Relaxed structures from a DFT study of these cases:
- an O vacancy with added F near the interface of Al2O3 on As-terminated In0.5Ga0.5As(001)
- an O vacancy near the interface of Al2O3 on As-terminated In0.5Ga0.5As(001)

They can include metastable forms and reference structures, such as a clean host or a free molecule. Learned potentials proposed many of the starting structures, and made any amorphous part.

A periodic cell (Al58As56FGa24H4In24O80, charge +1), relaxed in HSE06:
247
Lattice="11.849 0 0 0 11.7451 0 -0.5169 -0.4714 31.2563" pbc="T T T"
As 0.926 0.719 0.206
As 4.141 4.696 0.191
As 7.954 2.07 0.254
As 8.114 7.732 0.262
As 10.636 4.789 0.385
H 5.243 5.72 0.413
As 0.641 6.461 0.501
As 3.453 9.312 0.618
As 9.591 9.675 0.655
In 11.794 2.722 1.563
In 5.775 8.704 1.555
Ga 2.639 11.435 1.591
In 5.699 2.906 1.685
Ga 8.514 -0.021 1.757
Ga 8.991 5.899 1.844
Ga 2.611 5.682 1.894
In 11.675 8.572 1.89
As 4.094 1.266 3.012
As 10.081 1.355 3.115
As 7.367 4.38 3.106
As 4.175 7.161 3.173
As 7.238 10.142 3.211
As 1.4 4.084 3.293
As 1.381 10.098 3.294
As 10.121 7.241 3.508
Ga 8.674 2.795 4.577
In 5.639 11.626 4.644
Ga 2.828 2.683 4.675
In 5.696 5.681 4.685
Ga 2.791 8.601 4.672
In 11.575 11.575 4.668
In 11.703 5.606 4.776
Ga 8.634 8.707 4.768
As 1.401 1.25 6.131
As 7.304 1.321 6.082
As 4.113 10.11 6.146
As 4.157 4.163 6.163
As 10.012 4.189 6.163
As 1.434 7.144 6.169
As 7.265 7.181 6.166
As 10.028 10.136 6.205
In 5.745 2.726 7.647
In 11.655 2.73 7.598
Ga 2.775 5.654 7.601
Ga 8.655 5.704 7.606
In 11.648 8.611 7.619
In 5.697 8.653 7.645
Ga 2.741 11.538 7.629
Ga 8.65 11.612 7.602
As 4.13 1.253 9.106
As 10.047 1.283 9.075
As 1.385 4.217 9.073
As 7.306 4.238 9.107
As 4.115 7.127 9.075
As 10.029 7.154 9.092
As 1.385 10.075 9.112
As 7.308 10.133 9.09
Ga 2.753 2.747 10.53
Ga 8.7 2.76 10.526
In 11.606 5.651 10.546
Ga 2.748 8.563 10.548
In 5.678 5.68 10.577
Ga 8.669 8.658 10.552
In 5.728 11.553 10.608
In 11.631 11.561 10.553
As 1.361 1.325 12.005
As 7.344 1.335 12.033
As 1.344 7.107 12.018
As 7.272 7.178 12.01
As 4.156 9.996 12.01
As 10.056 10.108 12.05
As 4.105 4.18 12.062
As 10.058 4.152 12.055
Ga 2.765 11.532 13.322
Ga 8.633 5.662 13.387
Ga 8.733 -0.097 13.495
In 5.761 2.766 13.545
Ga 2.654 5.603 13.489
In -0.205 8.604 13.501
In -0.191 2.733 13.604
In 5.726 8.584 13.602
As 4.127 1.178 14.819
As 1.392 10.191 14.844
As 9.953 7.086 14.861
As 7.38 10.198 14.932
As 7.28 4.365 15.038
As 3.982 7.059 14.953
As 10.113 1.27 15.155
As 1.365 4.18 15.158
Ga 8.781 8.706 16.318
Ga 2.814 8.799 16.294
Ga 2.741 2.437 16.423
Ga 8.632 2.841 16.411
In 5.592 11.461 16.407
In 11.518 5.756 16.459
In 5.455 5.604 16.553
In -0.113 11.455 16.646
As 6.545 7.849 17.537
As 0.705 7.932 17.525
H 8.402 0.298 17.777
As 2.103 0.504 17.816
As 7.285 1.324 17.794
As 4.534 3.426 17.788
As 4.63 9.511 17.899
As 10.599 9.405 17.951
As 9.964 4.516 18.236
H 1.021 7.61 18.971
Al 2.971 3.983 19.42
O 9.663 -0.142 19.731
O 1.399 4.733 19.735
F 6.846 5.531 19.789
Al -0.175 3.828 19.873
Al 6.917 8.103 19.884
O 0.017 2.05 19.967
Al 8.708 5.727 19.962
Al 1.569 1.106 20.084
O 6.969 9.815 20.124
Al 7.491 1.841 20.202
O 4.555 0.45 20.313
O 8.606 7.484 20.432
Al 10.436 1.144 20.516
O 9.156 2.421 20.53
O 3.819 5.213 20.515
Al 8.383 10.818 20.515
O 2.734 2.549 20.631
Al 4.509 2.077 20.704
O 6.123 2.889 20.701
Al 5.678 10.975 20.675
Al 5.438 5.755 20.893
O 7.179 0.286 21.013
Al 2.136 5.898 21.022
O 5.555 7.519 21.009
O 1.112 -0.056 21.287
O 2.687 7.569 21.381
O 11.143 3.962 21.594
O 8.725 5.023 21.593
O 0.422 6.447 21.586
Al 9.829 8.309 21.656
O -0.312 8.932 21.836
O 9.132 9.937 21.851
Al 9.352 3.391 22.037
Al 4.197 8.366 21.973
O 4.801 10.08 21.998
O 10.502 0.816 22.289
O 6.249 5.189 22.374
Al 1.109 7.912 22.366
Al 0.644 10.453 22.364
O 4.422 2.735 22.459
Al 6.186 3.374 22.465
O 2.016 4.818 22.478
Al 0.22 5.051 22.636
O 7.812 2.622 22.655
Al 2.729 3.253 22.751
Al 7.933 5.962 22.931
O 9.302 7.218 22.968
O 1.942 9.45 23.002
Al 9.737 10.895 23.226
O 1.246 2.497 23.307
Al 11.426 1.902 23.35
Al 4.814 11.026 23.584
O 5.903 0.805 23.723
O 10.125 3.071 23.683
O 4.156 7.768 23.669
O 11.412 10.777 23.812
O 8.479 0.074 24.011
Al 7.483 1.533 24.015
O 3.558 0.555 24.108
O 1.277 7.34 24.055
O 7.111 7.127 24.197
O 6.121 3.201 24.301
O -0.38 5.233 24.318
Al 4.651 1.98 24.442
O 8.323 4.913 24.386
O 6.151 10.071 24.374
Al 2.603 8.615 24.536
O 9.061 9.493 24.491
O 3.249 3.336 24.604
Al 8.832 7.772 24.612
Al 5.418 7.223 24.77
O 3.785 10.005 24.826
Al 9.981 4.355 24.918
O 0 1.432 25.005
Al 7.73 10.5 24.965
Al 6.697 4.65 25.124
Al 1.547 2.425 25.21
O 5.141 5.519 25.249
Al 0.846 6.152 25.309
Al -0.114 -0.249 25.399
Al 3.04 -0.263 25.663
O 7.904 1.704 25.808
Al 3.62 4.65 25.806
O 2.498 5.936 25.922
O 9.604 7.023 25.935
O 1.377 10.77 25.911
Al 5.341 9.878 25.991
O 1.008 3.713 26.237
O 2.486 1.335 26.27
O 4.962 2.003 26.255
O 5.343 8.12 26.299
O 2.252 8.467 26.289
O 10.337 0.085 26.479
O 9.868 3.495 26.453
Al 9.532 1.708 26.611
O 7.135 10.266 26.592
Al 6.568 2.354 26.785
O 6.827 4.117 26.763
O 0.321 6.758 26.888
O 4.432 11.137 26.864
Al 10.605 7.586 27.243
O 11.164 9.287 27.251
Al 1.158 9.583 27.322
O 3.534 3.886 27.441
Al 3.515 2.065 27.537
Al 2.168 7.016 27.463
Al 1.128 3.684 27.973
Al 5.223 7.641 28.039
Al 10.653 10.86 27.987
O 3.852 6.55 28.235
Al 9.71 3.734 28.329
Al 7.72 10.035 28.258
O 0.499 11.158 28.348
O 6.917 2.045 28.443
O 9.391 1.961 28.375
Al 6.772 4.876 28.358
O 6.606 6.61 28.413
O 8.44 8.482 28.365
O 1.878 2.155 28.609
O 1.804 8.479 28.631
Al 4.773 11.241 28.635
O -0.471 4.124 28.676
O 1.701 5.322 28.689
O 9.073 11.138 28.713
O 8.479 4.945 28.757
O 10.369 6.775 28.822
O 4.725 9.183 28.764
O 4.478 1.361 28.887
Al 3.633 4.916 28.971
O 6.569 11.188 28.998
Al 8.463 6.882 29.101
Al 8.012 0.82 29.217
O 5.441 4.123 29.219
O 3.007 11.062 29.187
Al 1.578 0.478 29.347
Al -0.064 5.749 29.347
Al 3.083 9.297 29.576
Al 5.68 2.378 29.712
H 9.495 9.427 30.485

A periodic cell (Al58As56FGa24H4In24O81, charge -1), relaxed in r2SCAN:
248
Lattice="11.849 0 0 0 11.7451 0 -0.5169 -0.4714 31.2563" pbc="T T T"
As 0.927 0.73 0.231
As 7.96 2.061 0.235
As 4.147 4.712 0.223
As 8.117 7.73 0.259
As 10.647 4.832 0.411
H 5.256 5.735 0.42
As 0.669 6.498 0.496
As 3.462 9.344 0.649
As 9.6 9.693 0.636
In 11.804 2.753 1.569
In 5.792 8.714 1.559
Ga 2.647 11.464 1.611
Ga 8.528 -0.002 1.744
In 5.731 2.933 1.685
Ga 2.622 5.718 1.908
Ga 9.005 5.938 1.867
In 11.693 8.608 1.883
As 4.109 1.301 3.013
As 10.084 1.382 3.113
As 7.39 4.412 3.116
As 4.185 7.189 3.19
As 7.252 10.173 3.209
As 1.419 4.115 3.301
As 1.392 10.129 3.31
As 10.138 7.287 3.517
Ga 8.69 2.827 4.583
In 5.657 11.664 4.647
Ga 2.85 2.721 4.676
In 5.715 5.713 4.697
Ga 2.807 8.638 4.683
In 11.586 11.617 4.675
In 11.719 5.643 4.783
Ga 8.651 8.752 4.769
As 1.423 1.293 6.125
As 7.32 1.364 6.085
As 4.125 10.151 6.145
As 4.169 4.198 6.164
As 10.021 4.226 6.161
As 1.454 7.184 6.172
As 7.284 7.229 6.16
As 10.036 10.179 6.205
Ga 8.668 -0.089 7.606
In 11.674 2.772 7.601
Ga 2.795 5.696 7.604
Ga 8.668 5.752 7.602
In 11.663 8.656 7.624
Ga 2.758 11.586 7.627
In 5.761 2.773 7.658
In 5.716 8.701 7.651
As 4.134 1.304 9.1
As 10.059 1.328 9.067
As 1.407 4.265 9.063
As 7.322 4.3 9.098
As 4.131 7.17 9.065
As 10.034 7.202 9.082
As 1.403 10.131 9.098
As 7.329 10.185 9.085
Ga 2.769 2.803 10.537
Ga 8.715 2.819 10.514
In 11.617 5.697 10.537
Ga 2.764 8.615 10.532
In 5.751 -0.126 10.607
In 11.649 -0.135 10.562
In 5.699 5.744 10.595
Ga 8.683 8.708 10.56
As 1.373 1.388 12
As 7.362 1.414 12.012
As 10.067 4.203 12.033
As 1.354 7.167 11.979
As 7.303 7.236 12.02
As 4.175 10.048 11.969
As 10.062 10.164 12.041
As 4.12 4.234 12.053
Ga 2.795 -0.163 13.291
Ga 8.657 5.699 13.406
Ga 8.747 -0.012 13.487
Ga 2.661 5.673 13.463
In -0.201 8.641 13.494
In -0.203 2.786 13.617
In 5.793 2.843 13.57
In 5.753 8.678 13.604
As 4.153 1.222 14.773
As 1.404 10.25 14.777
As 3.99 7.145 14.881
As 9.964 7.134 14.867
As 7.401 10.311 14.914
As 1.37 4.257 15.107
As 7.322 4.422 15.056
As 10.076 1.348 15.167
Ga 2.85 8.887 16.234
Ga 8.771 8.783 16.302
Ga 2.784 2.53 16.357
In 5.656 -0.127 16.454
Ga 8.636 2.917 16.541
In 5.49 5.755 16.52
In 11.524 5.781 16.487
In -0.112 -0.237 16.584
As 0.763 7.981 17.47
As 6.578 7.984 17.487
As 4.565 3.567 17.626
As 2.111 0.56 17.706
As 4.654 9.602 17.827
H 8.363 0.414 17.933
As 10.64 9.458 17.902
As 7.25 1.452 17.959
As 10.008 4.506 18.255
H 1.093 7.701 18.923
Al 3.058 3.966 19.363
O 9.633 -0.251 19.746
O 1.423 4.66 19.704
O 6.921 5.923 19.784
O 0.006 1.945 19.902
Al -0.125 3.731 19.858
Al 6.939 7.864 19.887
Al 1.593 1.056 20.005
Al 8.676 5.744 19.968
O 6.959 9.645 20.174
O 4.546 0.285 20.254
O 2.795 2.468 20.417
O 3.829 5.255 20.397
O 8.796 7.52 20.397
Al 10.406 1.071 20.472
Al 7.381 1.866 20.53
O 9.136 2.346 20.529
Al 8.341 10.707 20.53
Al 5.655 10.809 20.68
O 5.867 2.871 20.768
Al 5.502 5.767 20.839
Al 4.392 1.835 20.865
Al 2.138 5.847 20.976
O 7.126 0.174 21.056
O 5.464 7.538 21.052
O 1.224 -0.103 21.257
O 2.631 7.52 21.405
O 0.332 6.425 21.544
O 11.204 3.773 21.619
O 8.897 5.011 21.597
Al 9.89 8.281 21.643
O -0.263 8.932 21.811
O 9.156 9.898 21.879
Al 9.334 3.337 22.007
Al 4.152 8.293 22.011
O 4.742 10.018 22.045
O 10.576 0.775 22.251
O 6.453 5.22 22.313
Al 0.71 10.425 22.348
O 1.915 4.81 22.44
Al 1.084 7.851 22.375
O 7.658 2.559 22.478
Al 5.908 3.494 22.504
O 4.279 2.287 22.605
Al 0.16 5.027 22.585
F 4.308 4.578 22.822
Al 8.014 5.932 22.907
Al 2.872 3.438 22.951
O 9.347 7.216 22.995
O 1.956 9.385 23.05
Al 9.78 10.913 23.187
Al -0.349 1.945 23.26
O 1.343 2.525 23.355
Al 4.788 10.91 23.631
O 10.048 2.966 23.662
O 4.132 7.691 23.72
O 11.447 10.73 23.791
O 8.481 0.072 23.942
O 5.914 0.66 23.873
Al 7.446 1.525 23.947
O 1.244 7.262 24.076
O 3.528 0.411 24.2
O 7.148 7.088 24.232
O 6.115 3.145 24.295
O 11.445 5.146 24.298
O 8.34 4.848 24.374
O 6.149 9.922 24.372
Al 4.615 1.839 24.456
O 9.077 9.5 24.538
Al 8.836 7.777 24.619
Al 2.599 8.522 24.563
O 3.266 3.281 24.755
Al 5.455 7.201 24.782
O -0.004 1.409 24.949
Al 9.97 4.272 24.881
O 3.787 9.896 24.911
Al 7.711 10.503 24.911
Al 6.72 4.615 25.109
Al 1.552 2.379 25.23
O 5.187 5.502 25.326
Al 0.838 6.035 25.311
Al -0.101 -0.271 25.354
Al 3.021 -0.358 25.732
O 7.92 1.678 25.763
Al 3.682 4.629 25.868
O 2.5 5.87 25.947
O 9.579 6.99 25.949
Al 5.354 9.826 26.013
O 1.345 10.711 25.951
O 2.455 1.263 26.328
O 4.957 1.927 26.283
O 0.974 3.664 26.265
O 5.378 8.074 26.346
O 2.222 8.398 26.324
O 9.884 3.449 26.437
O 10.359 0.042 26.46
Al 9.545 1.658 26.561
O 7.134 10.31 26.575
Al 6.578 2.287 26.75
O 6.845 4.052 26.754
O 0.307 6.66 26.901
O 4.43 11.069 26.916
Al 10.61 7.521 27.229
O 11.151 9.22 27.276
Al 1.136 9.519 27.343
O 3.545 3.836 27.492
Al 2.155 6.947 27.478
Al 3.52 2.012 27.55
Al 1.112 3.636 27.997
Al 10.645 10.812 27.963
Al 5.23 7.591 28.066
Al 7.701 10.014 28.234
O 9.394 1.912 28.343
Al 9.71 3.687 28.28
Al 6.777 4.805 28.349
O 3.853 6.498 28.255
O 6.916 1.982 28.418
O 6.602 6.538 28.443
O 8.37 8.448 28.373
O 0.476 11.101 28.39
O 1.865 2.119 28.649
O 11.359 4.086 28.7
O 1.693 5.277 28.713
O 1.779 8.413 28.668
O 9.07 11.098 28.699
Al 4.765 11.189 28.673
O 8.486 4.885 28.755
O 10.344 6.746 28.828
O 4.712 9.121 28.815
O 4.466 1.31 28.924
Al 3.636 4.871 29.003
O 6.562 11.143 29.027
Al 8.44 6.841 29.085
Al 8.03 0.786 29.196
O 5.456 4.065 29.241
O 2.984 11.013 29.206
Al -0.081 5.721 29.344
Al 1.561 0.438 29.355
Al 3.061 9.247 29.593
Al 5.698 2.32 29.698
H 9.502 9.425 30.462

A periodic cell (Al58As56FGa24H4In24O81, charge -1), relaxed in r2SCAN:
248
Lattice="11.849 0 0 0 11.7451 0 -0.5169 -0.4714 31.2563" pbc="T T T"
As 0.979 0.777 0.228
As 7.974 2.095 0.236
As 4.176 4.703 0.192
As 8.128 7.743 0.231
As 10.648 4.797 0.335
H 5.276 5.723 0.442
As 0.668 6.476 0.383
As 3.502 9.371 0.648
As 9.613 9.701 0.625
In 11.803 2.761 1.569
In 5.815 8.704 1.563
Ga 2.666 11.473 1.62
Ga 8.538 -0.004 1.736
In 5.734 2.927 1.674
Ga 2.607 5.706 1.844
Ga 9.021 5.92 1.81
In 11.718 8.564 1.824
As 4.121 1.295 3.023
As 10.09 1.372 3.111
As 7.399 4.403 3.101
As 4.176 7.163 3.161
As 7.266 10.164 3.213
As 1.421 4.121 3.288
As 1.385 10.102 3.282
As 10.148 7.264 3.477
Ga 8.686 2.81 4.575
In 5.655 11.636 4.65
Ga 2.841 2.709 4.668
In 5.705 5.687 4.675
Ga 2.8 8.61 4.659
In 11.58 11.58 4.661
In 11.709 5.628 4.773
Ga 8.658 8.715 4.752
As 1.415 1.261 6.115
As 7.321 1.335 6.085
As 4.117 10.115 6.14
As 4.166 4.171 6.163
As 10.019 4.2 6.16
As 1.45 7.157 6.168
As 7.281 7.193 6.151
As 10.034 10.142 6.203
In 11.661 2.729 7.597
Ga 2.782 5.658 7.601
Ga 8.654 5.71 7.605
In 11.654 8.615 7.624
In 5.704 8.655 7.645
Ga 2.745 11.546 7.623
Ga 8.657 11.614 7.604
In 5.748 2.729 7.655
As 4.124 1.255 9.104
As 10.046 1.282 9.073
As 1.394 4.218 9.067
As 7.31 4.245 9.108
As 4.117 7.124 9.071
As 10.024 7.157 9.088
As 1.391 10.085 9.107
As 7.316 10.137 9.088
Ga 2.749 2.745 10.54
Ga 8.697 2.758 10.531
In 11.6 5.642 10.547
Ga 2.743 8.558 10.543
In 5.672 5.678 10.599
Ga 8.665 8.655 10.564
In 5.727 11.555 10.615
In 11.624 11.553 10.568
As 1.355 1.322 12.007
As 7.345 1.337 12.032
As 10.05 4.146 12.05
As 1.332 7.108 12.006
As 7.282 7.17 12.017
As 4.153 9.98 11.99
As 4.086 4.176 12.071
As 10.044 10.101 12.061
Ga 2.755 11.503 13.307
Ga 8.63 5.642 13.415
Ga 8.72 -0.097 13.521
Ga 2.626 5.606 13.501
In 11.619 8.574 13.526
In -0.215 2.719 13.623
In 5.759 2.766 13.568
In 5.723 8.581 13.612
As 4.114 1.145 14.779
As 1.382 10.172 14.827
As 3.971 7.059 14.929
As 9.925 7.07 14.9
As 7.374 10.19 14.939
As 7.273 4.362 15.044
As 10.072 1.281 15.176
As 1.327 4.184 15.159
Ga 2.818 8.789 16.287
Ga 2.753 2.433 16.381
Ga 8.714 8.674 16.381
In 5.576 11.463 16.42
Ga 8.608 2.873 16.498
In 11.439 5.694 16.542
In 5.449 5.639 16.571
In -0.136 11.439 16.635
As 0.709 7.891 17.521
As 6.547 7.84 17.628
H 8.381 0.265 17.738
As 4.526 3.443 17.69
As 2.085 0.494 17.764
As 7.265 1.29 17.806
As 4.625 9.496 17.892
As 10.598 9.384 17.965
As 9.813 4.486 18.296
H 1.054 7.621 18.98
Al 2.849 4.005 19.254
O 1.19 4.61 19.629
O 9.521 -0.274 19.751
Al -0.299 3.663 19.849
O -0.05 1.886 19.876
O 3.466 5.568 19.906
Al 1.587 1.075 20.055
Al 8.495 5.692 20.098
O 6.716 5.825 20.117
Al 6.789 7.791 20.084
O 4.5 0.308 20.186
Al 7.413 1.717 20.256
O 6.875 9.577 20.272
O 2.779 2.547 20.432
Al 10.357 1.017 20.471
O 9.099 2.314 20.531
O 8.668 7.457 20.556
Al 8.277 10.637 20.58
Al 4.434 1.894 20.742
O 6.022 2.746 20.657
Al 5.018 5.778 20.737
Al 5.573 10.808 20.66
Al 1.913 5.99 20.781
O 7.075 0.138 21.017
O 5.246 7.523 21.112
O 1.245 -0.062 21.34
O 2.472 7.603 21.386
O 11.172 3.681 21.64
O 0.243 6.331 21.647
O 8.855 4.996 21.707
Al 9.91 8.276 21.669
O -0.248 8.918 21.832
O 9.166 9.89 21.911
Al 9.304 3.291 22.05
O 4.669 4.612 22.02
Al 3.965 8.371 22.048
O 4.647 10.072 22.038
O 10.583 0.773 22.235
O 2.124 5.001 22.27
Al 6.004 3.42 22.374
Al 0.733 10.404 22.376
O 4.373 2.298 22.533
Al 1.007 7.775 22.489
O 7.692 2.624 22.568
Al 0.38 4.795 22.646
Al 3.165 3.688 22.699
F 6.706 5.203 22.948
Al -0.303 2.028 23.132
Al 8.293 6.007 23.098
O 9.534 7.288 23.11
O 1.961 9.36 23.101
O 1.258 2.987 23.25
Al 9.795 10.943 23.215
Al 4.767 10.953 23.617
O 10.068 2.925 23.701
O 4.121 7.753 23.749
O -0.382 10.736 23.805
O 8.476 0.132 23.907
O 5.939 0.654 23.928
Al 7.453 1.575 23.984
O 3.523 0.501 24.14
O 1.244 7.247 24.194
O 6.109 3.162 24.264
O -0.326 5.117 24.317
O 7.279 7.224 24.251
O 6.125 9.903 24.333
Al 4.65 1.907 24.4
O 8.506 4.924 24.535
O 3.368 3.484 24.571
Al 2.608 8.539 24.616
O 9.096 9.634 24.571
O 0.256 1.438 24.733
Al 5.545 7.341 24.744
Al 8.934 7.921 24.688
Al 10.087 4.225 24.91
O 3.776 9.989 24.915
Al 7.659 10.581 24.855
Al 6.767 4.665 24.99
Al 1.643 2.585 25.072
O 5.264 5.614 25.226
Al -0.009 -0.161 25.301
Al 0.897 5.933 25.424
Al 3.032 -0.221 25.698
O 7.941 1.727 25.791
Al 3.784 4.753 25.808
O 2.609 5.997 25.992
O 9.667 7.143 26.005
Al 5.33 9.911 26.004
O 1.396 10.836 25.991
O 2.502 1.463 26.216
O 4.978 1.996 26.239
O 1.077 3.874 26.177
O 5.396 8.161 26.336
O 10.494 0.213 26.435
O 2.237 8.501 26.365
O 9.993 3.447 26.479
O 7.104 10.414 26.53
Al 9.538 1.72 26.62
Al 6.585 2.38 26.729
O 6.837 4.136 26.679
O 4.419 11.181 26.904
O 0.374 6.663 27.056
Al 10.693 7.642 27.266
O 11.222 9.332 27.291
O 3.626 3.93 27.424
Al 1.2 9.644 27.383
Al 3.572 2.11 27.489
Al 2.264 7.062 27.502
Al 1.202 3.728 27.944
Al 10.71 10.94 27.937
Al 5.307 7.692 28.061
Al 7.716 10.125 28.178
Al 9.781 3.752 28.329
Al 6.833 4.878 28.277
O 3.931 6.609 28.293
O 9.425 1.986 28.403
O 6.948 2.105 28.404
O 6.666 6.612 28.388
O 8.349 8.56 28.378
O 0.533 11.203 28.413
O 1.913 2.196 28.585
O -0.402 4.197 28.628
O 9.098 11.204 28.606
O 8.538 4.964 28.696
O 1.82 5.318 28.704
O 1.844 8.512 28.7
Al 4.8 11.304 28.652
O 10.361 6.869 28.84
O 4.777 9.23 28.798
O 4.501 1.421 28.887
Al 3.714 4.947 28.967
Al 8.466 6.93 29.036
O 6.599 11.265 28.989
Al 8.042 0.875 29.185
O 5.507 4.176 29.211
Al 0.023 5.868 29.155
O 3.044 11.108 29.233
Al 1.622 0.537 29.364
Al 3.14 9.339 29.612
Al 5.723 2.431 29.683
H 9.478 9.47 30.445

A periodic cell (Al58As56FGa24H4In24O81, net moment 1 μB), relaxed in r2SCAN:
248
Lattice="11.849 0 0 0 11.7451 0 -0.5169 -0.4714 31.2563" pbc="T T T"
As 0.923 0.733 0.228
As 4.131 4.703 0.178
As 7.962 2.054 0.254
As 8.146 7.709 0.278
As 10.634 4.836 0.413
H 5.214 5.752 0.382
As 0.653 6.501 0.453
As 9.596 9.695 0.64
As 3.954 9.892 0.67
In 11.796 2.767 1.564
Ga 8.534 0.012 1.746
In 5.732 2.981 1.652
In 5.97 8.63 1.69
Ga 2.607 11.658 1.744
Ga 2.585 5.681 1.845
Ga 9.029 5.936 1.899
In 11.679 8.597 1.865
As 4.146 1.39 3.074
As 10.086 1.401 3.108
As 7.39 4.433 3.106
As 4.114 7.227 3.107
As 1.411 4.128 3.3
As 1.403 10.121 3.272
As 7.313 10.212 3.278
As 10.153 7.307 3.536
Ga 8.693 2.849 4.583
In 5.719 5.776 4.645
In 5.664 -0.06 4.675
Ga 2.857 2.785 4.709
Ga 2.81 8.674 4.687
In 11.604 11.643 4.653
In 11.727 5.66 4.792
Ga 8.696 8.783 4.813
As 1.433 1.316 6.112
As 7.331 1.393 6.086
As 4.185 4.277 6.15
As 7.283 7.259 6.147
As 4.128 10.17 6.147
As 10.023 4.244 6.157
As 1.464 7.21 6.163
As 10.079 10.217 6.22
Ga 8.682 -0.059 7.608
In 5.768 2.817 7.642
In 11.677 2.786 7.596
Ga 2.803 5.738 7.612
Ga 8.663 5.769 7.594
In 11.684 8.679 7.636
Ga 2.758 11.612 7.628
In 5.721 8.721 7.657
As 1.41 4.289 9.044
As 4.14 1.339 9.075
As 10.063 1.354 9.068
As 7.326 4.323 9.096
As 4.134 7.201 9.072
As 10.034 7.222 9.063
As 1.413 10.156 9.103
As 7.336 10.211 9.072
Ga 2.77 2.827 10.522
Ga 8.718 2.842 10.515
In 11.615 5.715 10.524
Ga 2.766 8.641 10.542
Ga 8.685 8.728 10.547
In 5.75 -0.099 10.589
In 11.646 -0.116 10.56
In 5.695 5.758 10.592
As 1.375 1.411 11.979
As 7.358 1.432 12
As 10.071 4.226 12.026
As 4.113 4.252 12.045
As 1.35 7.181 11.97
As 7.305 7.251 11.998
As 4.177 10.078 11.962
As 10.06 10.177 12.03
Ga 2.782 -0.14 13.281
Ga 8.654 5.72 13.392
Ga 8.74 0 13.471
Ga 2.65 5.686 13.462
In -0.209 8.65 13.486
In -0.187 2.81 13.603
In 5.788 2.858 13.556
In 5.747 8.679 13.58
As 4.13 1.254 14.759
As 1.397 10.26 14.761
As 9.954 7.149 14.86
As 3.983 7.159 14.872
As 7.398 10.301 14.884
As 7.309 4.445 15.032
As 10.086 1.364 15.13
As 1.371 4.27 15.119
Ga 2.829 8.893 16.23
Ga 8.753 8.787 16.304
In 5.599 -0.18 16.373
Ga 2.786 2.539 16.385
Ga 8.66 2.953 16.483
In 5.48 5.769 16.514
In 11.503 5.789 16.482
In -0.126 -0.228 16.563
As 0.74 7.99 17.464
As 6.564 7.985 17.5
As 2.085 0.558 17.696
As 4.566 3.596 17.66
H 8.379 0.356 17.774
As 7.266 1.393 17.789
As 4.634 9.608 17.831
As 10.622 9.476 17.893
As 9.958 4.508 18.232
H 1.078 7.723 18.918
Al 3.016 3.959 19.377
O 9.613 -0.244 19.741
O 1.386 4.686 19.651
Al -0.164 3.745 19.828
O 6.853 5.903 19.823
O -0.022 1.96 19.916
Al 6.893 7.842 19.909
Al 1.572 1.06 19.997
Al 8.609 5.713 19.974
Al 7.379 1.751 20.236
O 6.929 9.617 20.191
O 2.776 2.438 20.345
O 4.524 0.322 20.406
O 8.767 7.487 20.391
Al 10.38 1.075 20.488
O 9.065 2.318 20.538
O 3.789 5.163 20.531
Al 8.34 10.66 20.507
Al 5.646 10.817 20.709
O 5.99 2.761 20.779
Al 4.383 1.923 20.892
Al 5.44 5.745 20.878
O 7.145 0.156 20.992
Al 2.069 5.835 20.972
O 5.423 7.516 21.078
O 1.194 -0.096 21.25
O 2.614 7.486 21.427
O 11.081 3.859 21.538
O 8.722 4.969 21.604
O 0.28 6.457 21.558
Al 9.891 8.232 21.633
O -0.27 8.936 21.814
O 9.153 9.858 21.861
Al 9.296 3.324 22.013
Al 4.125 8.29 22.046
O 4.747 10.001 22.066
O 10.549 0.778 22.27
O 1.776 4.721 22.325
Al 0.715 10.419 22.337
O 6.23 5.144 22.401
Al 1.075 7.857 22.388
Al 6.085 3.353 22.514
O 4.273 2.686 22.565
Al 0.058 5.037 22.566
O 7.742 2.603 22.684
Al 7.906 5.913 22.919
O 9.339 7.149 22.972
O 1.976 9.39 23.035
Al 2.783 3.565 23.136
Al 9.786 10.882 23.155
Al -0.367 1.906 23.327
O 1.295 2.535 23.434
Al 4.783 10.952 23.613
O 5.871 0.763 23.707
O 10.106 3.012 23.662
F 3.693 5.031 23.748
O 4.139 7.723 23.763
O 11.445 10.711 23.778
O 8.491 0.008 23.955
Al 7.475 1.441 23.975
O 1.234 7.307 24.101
O 3.534 0.449 24.197
O 7.126 7.137 24.162
O 11.423 5.194 24.309
O 6.019 3.188 24.358
O 8.3 4.873 24.403
O 6.162 10.047 24.402
Al 4.608 1.885 24.484
O 9.108 9.443 24.533
Al 8.846 7.727 24.588
Al 2.604 8.545 24.586
Al 5.464 7.206 24.809
O 3.207 3.095 24.884
Al 9.954 4.297 24.891
O 3.791 9.922 24.907
O -0.046 1.344 25.001
Al 7.769 10.448 24.958
Al 6.713 4.584 25.181
Al 1.519 2.304 25.306
Al 0.803 6.089 25.319
Al -0.13 -0.346 25.369
O 5.288 5.572 25.519
Al 3.022 -0.367 25.738
Al 3.683 4.675 25.674
O 7.922 1.613 25.772
O 1.339 10.654 25.936
O 2.437 5.835 25.98
O 9.559 6.966 25.954
Al 5.369 9.855 26.016
O 4.985 1.83 26.304
O 0.899 3.582 26.307
O 2.421 1.179 26.416
O 9.853 3.439 26.433
O 5.406 8.115 26.352
O 2.252 8.378 26.366
O 10.326 -0.015 26.476
Al 9.565 1.635 26.556
O 7.168 10.291 26.607
Al 6.591 2.23 26.77
O 6.901 3.975 26.795
O 0.278 6.672 26.935
O 4.423 11.037 26.947
Al 10.567 7.529 27.242
O 11.151 9.212 27.301
O 3.575 3.842 27.41
Al 1.138 9.492 27.359
Al 3.539 2.025 27.529
Al 2.157 6.904 27.494
Al 1.096 3.616 28.015
Al 10.647 10.802 27.991
Al 5.235 7.573 28.05
O 9.405 1.891 28.342
Al 9.7 3.673 28.269
O 3.852 6.497 28.267
Al 7.709 9.994 28.269
O 6.921 1.935 28.443
Al 6.776 4.781 28.352
O 6.607 6.518 28.446
O 8.385 8.427 28.387
O 0.485 11.1 28.398
O 1.884 2.139 28.692
O 11.342 4.083 28.715
O 1.692 5.268 28.696
O 1.766 8.387 28.72
Al 4.768 11.186 28.691
O 8.482 4.868 28.781
O 10.32 6.738 28.835
O 4.711 9.079 28.847
O 9.08 11.074 28.753
O 4.456 1.297 28.932
Al 3.654 4.835 28.923
Al 8.43 6.811 29.075
O 6.561 11.114 29.058
Al 8.049 0.769 29.216
O 5.454 4.037 29.238
O 2.984 10.989 29.23
Al 1.58 0.447 29.342
Al -0.08 5.733 29.286
Al 3.068 9.222 29.574
Al 5.694 2.297 29.698
H 9.484 9.409 30.461
